Relaxed structures from a DFT study of N on O's site in amorphous InGaZnO4

They can include metastable forms and reference structures, such as a clean host or a free molecule. Learned potentials proposed many of the starting structures, and made any amorphous part.

A periodic cell (Ga24In24NO95Zn24, charge -1), relaxed in HSE06:
168
Lattice="12.8387 0 0 0 12.8387 0 0 0 12.8387" pbc="T T T"
O 2.445 6.085 0.113
O 12.646 9.367 0.155
In 12.697 12.649 0.165
O 6.703 3.782 0.438
In 6.584 12.218 0.365
O 9.858 6.601 0.46
Zn 3.057 10.564 0.486
Zn 11.343 2.81 0.59
O 9.93 9.734 0.573
O 7.094 10.015 0.557
In 0.82 7.665 0.694
In 8.509 8.23 0.687
In 1.58 2.368 0.829
Ga 5.263 2.769 0.885
Zn 9.44 11.606 0.863
O 2.749 8.541 0.976
O 5.453 0.985 1.082
O 4.998 6.135 1.083
O 4.786 11.185 1.412
O 1.534 11.599 1.37
Zn 8.403 3.625 1.5
Ga 3.432 5.187 1.541
O 11.259 11.944 1.544
O 12.551 1.632 1.657
Zn 11.639 10.015 1.735
O 8.006 12.341 1.941
Zn 10.876 5.981 1.998
O 1.948 4.008 2.08
O 10.461 4.028 2.096
Zn 4.202 12.816 2.2
O 12.756 6.647 2.289
O 2.641 1.192 2.418
O 4.621 3.629 2.471
In 6.189 9.907 2.47
O 7.623 8.211 2.584
Zn 6.086 6.719 2.683
O 7.618 5.223 2.839
Ga 3.095 8.116 2.815
O 7.553 2.36 2.872
Zn 11.707 0.425 2.974
O 2.854 6.282 3.02
Ga 1.717 12.425 2.978
O 4.866 8.421 3.156
Ga 8.299 0.744 3.251
O 1.695 9.027 3.523
O 11.338 9.332 3.535
O 10.125 1.378 3.649
In 3.024 2.813 3.634
In 0.818 5.199 3.571
O 10.087 6.694 3.605
Ga 10.652 3.177 3.704
In 6.309 3.816 3.705
Zn 9.3 8.43 3.704
Zn 12.815 8.106 3.831
O 3.202 11.886 3.991
O 0.34 12.724 4.086
Ga 8.783 5.633 4.217
O 12.345 3.63 4.285
O 5.386 5.714 4.333
O 6.113 10.543 4.415
O 9.366 3.949 4.816
O 2.346 4.353 4.804
O 8.209 12.653 4.819
O 4.361 1.951 4.935
Ga 3.591 5.756 4.936
Zn 2.25 10.251 4.899
O 0.119 6.607 5.021
Zn 5.076 8.958 5.151
O 9.026 9.451 5.248
Zn 4.165 0.032 5.404
O 3.406 7.478 5.473
In 10.968 10.057 5.532
Zn 9.78 0.66 5.729
Ga 7.077 11.455 5.666
O 6.688 3.742 5.755
O 8.194 6.291 5.827
O 10.979 12.065 5.779
O 0.624 10.373 6.011
O 3.698 9.995 6.244
In 0.109 12.397 6.206
In 12.582 3.174 6.295
Ga 8.417 3.322 6.281
In 6.162 6.057 6.4
O 5.871 12.763 6.402
O 10.757 2.321 6.547
O 6.143 8.124 6.52
In 4.795 3.029 6.639
O 0.742 1.455 6.672
O 4.231 5.029 6.668
Zn 8.024 8.7 6.701
Ga 12.801 6.435 6.793
O 2.839 12.668 6.944
O 8.431 1.569 6.985
O 0.729 4.73 7.163
O 11.446 8.998 7.235
In 3.063 8.154 7.349
O 7.395 10.563 7.268
Zn 9.348 6.052 7.407
Ga 6.848 0.856 7.658
O 11.265 5.889 7.704
O 0.971 7.705 7.687
Ga 3.306 11.092 7.682
O 3.111 2.707 7.836
Ga 2.089 1.224 7.893
O 8.735 4.21 7.869
Ga 0.249 9.754 7.873
O 6.034 2.436 8.162
O 12.522 11.546 8.235
In 2.419 4.574 8.342
O 8.863 7.725 8.304
Zn 5.987 9.74 8.311
In 10.019 2.28 8.49
O 2.128 9.886 8.468
O 6.21 5.876 8.564
O 3.027 6.454 8.772
O 4.584 8.491 8.872
Zn 10.493 8.789 8.909
O 4.562 11.152 8.995
O 11.925 3.13 9.195
Ga 11.784 4.971 9.227
O 7.106 0.058 9.263
In 6.996 3.946 9.313
Ga 4.766 6.704 9.357
O 10.271 0.473 9.502
O 1.399 0.737 9.486
Ga 1.035 7.554 9.619
Ga 11.365 11.843 9.597
O 0.564 5.752 9.711
O 12.648 8.972 9.723
O 9.995 10.547 9.798
Zn 5.328 12.631 10.036
O 8.68 2.711 10.081
O 7.144 9.392 10.081
In 8.097 11.328 10.118
In 8.079 7.425 10.209
Zn 3.53 9.778 10.201
O 2.315 3.72 10.344
O 10.612 5.275 10.603
O 4.014 1.043 10.658
In 0.168 2.091 10.741
O 5.403 3.856 10.678
O 7.754 5.398 10.803
O 10.066 8.071 10.88
Ga 2.426 0.091 10.96
Ga 3.889 2.898 10.972
O 2.091 8.183 11.018
O 4.625 6.529 11.157
Zn 0.76 9.999 11.239
O 12.103 11.389 11.28
In 9.457 1.264 11.402
Zn 9.188 4.202 11.36
O 2.46 11.105 11.354
O 6.127 11.431 11.368
In 1.226 5.082 11.616
Zn 10.898 9.768 11.678
Ga 10.879 6.674 11.769
Ga 6.233 9.476 11.786
O 11.432 1.286 11.923
O 4.442 9.209 11.915
O 8.585 12.358 12.022
O 12.636 6.574 12.142
O 7.088 7.662 12.106
N 1.383 0.993 12.153
In 6.077 5.436 12.17
Ga 3.52 7.591 12.224
O 0.14 3.555 12.387
O 9.431 2.928 12.778
O 3.673 3.195 12.828
